Relaxed structures: In0.8125Ga0.1875As0.6875P0.3125/In0.0625Al0.9375As on InP(001)

Each layer is strained to the substrate's lattice, and an alloy is one quasirandom cell.

A superlattice of the two layers (Al22As42Ga5In21P6), relaxed in r2SCAN:
96
Lattice="8.3226 0 0 0 8.3226 0 0 0 34.4756" pbc="T T T"
In 0.02 4.176 0.732
In 4.177 8.311 0.678
In 8.299 8.307 0.667
Ga 4.135 4.181 0.775
P 2.172 4.154 2.13
As 2.074 0.02 2.194
As 6.154 4.249 2.224
As 6.24 8.229 2.271
In 2.1 2.144 3.708
In 6.23 2.083 3.726
In 2.099 6.192 3.655
Ga 6.222 6.235 3.7
As 8.237 6.237 5.115
As 4.245 6.25 5.159
As 0 2.078 5.274
As 4.166 2.072 5.302
In 4.202 4.206 6.781
In 8.279 4.213 6.757
In 0.003 8.263 6.799
In 4.148 8.275 6.823
As 2.07 4.178 8.269
P 2.075 8.297 8.295
As 6.251 4.274 8.39
As 6.236 8.206 8.412
In 2.059 2.049 9.788
In 6.268 2.095 9.83
In 2.09 6.264 9.819
Ga 6.231 6.22 9.881
P 4.245 6.161 11.245
P 8.233 6.243 11.183
P 0.006 2.076 11.297
As 4.161 2.172 11.365
In 0.015 4.2 12.709
Ga 4.151 4.255 12.698
In 4.203 8.246 12.733
In 8.275 8.282 12.706
P 2.2 4.211 14.063
As 6.132 4.269 14.181
As 2.072 8.303 14.214
As 6.245 8.217 14.352
In 2.139 2.181 15.618
In 6.197 2.133 15.709
In 2.118 6.166 15.69
Ga 6.205 6.188 15.731
As 8.237 6.104 17.119
As 0.029 2.218 17.167
As 4.247 6.226 17.246
As 4.141 2.093 17.315
In 8.321 8.311 18.548
Al 4.177 4.174 18.637
Al 8.309 4.172 18.622
Al 4.172 8.308 18.61
As 2.079 4.182 19.981
As 6.247 4.16 20.01
As 2.167 8.306 20.037
As 6.163 0.003 20.052
Al 2.094 2.092 21.347
Al 6.233 2.089 21.379
Al 2.092 6.233 21.379
Al 6.234 6.236 21.377
As 0.009 2.078 22.713
As 4.155 2.087 22.733
As 0.002 6.245 22.724
As 4.163 6.236 22.742
Al 0.003 0.002 24.085
Al 4.16 0.002 24.09
Al 0.003 4.16 24.08
Al 4.161 4.16 24.084
As 6.245 0.002 25.448
As 2.09 4.161 25.435
As 6.235 4.16 25.431
As 2.08 0 25.452
Al 2.092 2.089 26.799
Al 6.231 2.089 26.797
Al 2.092 6.234 26.8
Al 6.231 6.233 26.798
As 0 2.16 28.115
As 0 6.162 28.12
As 4.162 2.074 28.177
As 4.161 6.249 28.181
Al 0.002 4.158 29.543
Al 4.159 4.159 29.533
Al 4.162 0.003 29.563
In 8.32 0.003 29.617
As 2.086 4.153 30.904
As 6.235 4.16 30.893
As 2.208 0.009 31.052
As 6.113 0.003 31.057
Al 2.12 2.126 32.346
Al 6.203 2.135 32.327
Al 2.116 6.199 32.311
Al 6.202 6.19 32.319
As 8.311 2.1 33.607
As 0.002 6.222 33.575
As 4.174 2.216 33.746
As 4.153 6.11 33.713
